Relaxed structures from a DFT study of the gas-phase reaction WCl5 + Si(OH)(OSiH3)3 → W(OH)Cl4 + SiCl(OSiH3)3; second reactant: a molecular model of a lone silanol, surface modeled: silica

They can include metastable forms and fragments. Learned potentials proposed many of the starting structures.

A free molecule (4 Cl, 1 H, 1 O and 1 W atoms, doublet), relaxed in ωB97X-D3(BJ):
7
pbc="F F F"
W 0.282 0.025 -0.101
Cl 0.71 -0.586 -2.215
Cl 1.513 1.745 0.643
Cl -1.344 1.512 -0.855
Cl 1.797 -1.489 0.708
O -1.026 -0.774 0.919
H -1.932 -0.432 0.9

The reactants' complex (5 Cl, 10 H, 4 O, 4 Si and 1 W atoms, doublet), relaxed in ωB97X-D3(BJ):
24
pbc="F F F"
W -2.463 -0.227 -1.781
Cl -4.173 -1.413 -2.616
Cl -1.712 -1.999 -0.453
Cl -0.921 -0.804 -3.35
Cl -2.973 1.684 -2.989
Cl -3.553 0.616 0.025
O -0.814 0.966 -0.999
H -0.799 1.857 -1.378
Si 0.393 0.618 0.13
O -0.299 0.299 1.53
Si -0.918 -0.767 2.628
H -0.599 -0.22 3.969
H -0.273 -2.09 2.466
H -2.383 -0.869 2.461
O 1.201 2.012 0.18
Si 2.645 2.583 0.741
H 2.904 2.029 2.093
H 2.549 4.059 0.799
H 3.731 2.175 -0.183
O 1.314 -0.556 -0.433
Si 1.684 -2.149 -0.661
H 3.161 -2.219 -0.772
H 1.236 -2.944 0.504
H 1.062 -2.64 -1.908
